Relaxed surfaces of NbPdB (Cmcm)

Miller indices refer to the conventional cell with roughly a = 3.4 Å, b = 14.3 Å, c = 3.2 Å. A slab's termination, or an adsorbate's site, needn't be the most stable one. Unless it was free, the lattice is the bulk crystal's, which may come from another functional.

A (010) slab with OH added as an adsorbate (B16HNb16OPd16), relaxed in RPBE with the first 32 atoms held:
50
Lattice="0 6.8191 0 -6.2657 -3.4095 0 0 0 27.6933" pbc="T T F"
Pd -3.916 0 6.038
Pd -0.783 0 6.038
Pd -3.916 3.41 6.038
Pd -0.783 3.41 6.038
Nb -5.482 -1.705 7.675
Nb -5.482 1.705 7.675
Nb -2.35 1.705 7.675
Nb -2.35 5.114 7.675
B -3.916 0 8.551
B -0.783 0 8.551
B -3.916 3.41 8.551
B -0.783 3.41 8.551
B -5.482 0 9.393
B -2.35 0 9.393
B -5.482 3.41 9.393
B -2.35 3.41 9.393
Nb -3.916 -1.705 10.257
Nb -3.916 1.705 10.257
Nb -0.783 1.705 10.257
Nb -0.783 5.114 10.257
Pd -5.482 0 11.814
Pd -2.35 0 11.814
Pd -5.482 3.41 11.814
Pd -2.35 3.41 11.814
Pd -3.916 -1.705 13.379
Pd -3.916 1.705 13.379
Pd -0.783 1.705 13.379
Pd -0.783 5.114 13.379
Nb -5.482 0 14.937
Nb -2.35 0 14.937
Nb -5.482 3.41 14.937
Nb -2.35 3.41 14.937
B -3.914 -1.737 15.801
B -3.914 1.737 15.801
B -0.783 1.702 15.782
B -0.783 5.118 15.782
B -5.476 -1.715 16.637
B -5.476 1.715 16.637
B -2.352 1.715 16.651
B -2.352 5.105 16.651
Nb -3.922 0 17.458
Nb -0.758 0 17.49
Nb -0.788 3.41 17.476
Nb -3.93 3.41 17.632
Pd -5.549 -1.525 19.112
Pd -5.549 1.525 19.112
Pd -2.314 1.539 19.094
Pd -2.314 5.28 19.094
O -3.592 3.41 19.804
H -4.27 3.41 20.506

A (010) slab with OH added as an adsorbate (B16HNb16OPd16), relaxed in RPBE with the first 32 atoms held:
50
Lattice="0 6.8191 0 -6.2657 -3.4095 0 0 0 27.6933" pbc="T T F"
Pd -3.916 0 6.038
Pd -0.783 0 6.038
Pd -3.916 3.41 6.038
Pd -0.783 3.41 6.038
Nb -5.482 -1.705 7.675
Nb -5.482 1.705 7.675
Nb -2.35 1.705 7.675
Nb -2.35 5.114 7.675
B -3.916 0 8.551
B -0.783 0 8.551
B -3.916 3.41 8.551
B -0.783 3.41 8.551
B -5.482 0 9.393
B -2.35 0 9.393
B -5.482 3.41 9.393
B -2.35 3.41 9.393
Nb -3.916 -1.705 10.257
Nb -3.916 1.705 10.257
Nb -0.783 1.705 10.257
Nb -0.783 5.114 10.257
Pd -5.482 0 11.814
Pd -2.35 0 11.814
Pd -5.482 3.41 11.814
Pd -2.35 3.41 11.814
Pd -3.916 -1.705 13.379
Pd -3.916 1.705 13.379
Pd -0.783 1.705 13.379
Pd -0.783 5.114 13.379
Nb -5.482 0 14.937
Nb -2.35 0 14.937
Nb -5.482 3.41 14.937
Nb -2.35 3.41 14.937
B -3.919 -1.701 15.792
B -3.919 1.701 15.792
B -0.78 1.707 15.793
B -0.78 5.112 15.793
B -2.35 1.705 16.629
B -2.35 5.114 16.629
B -5.482 -1.707 16.666
B -5.482 1.707 16.666
Nb -3.929 0 17.499
Nb -0.814 0 17.492
Nb -3.886 3.41 17.488
Nb -0.77 3.409 17.496
Pd -5.488 -1.772 19.126
Pd -2.347 1.706 19.134
Pd -5.489 1.772 19.126
Pd -2.347 5.113 19.134
O -5.436 3.408 20.617
H -0.007 -0.001 21.114
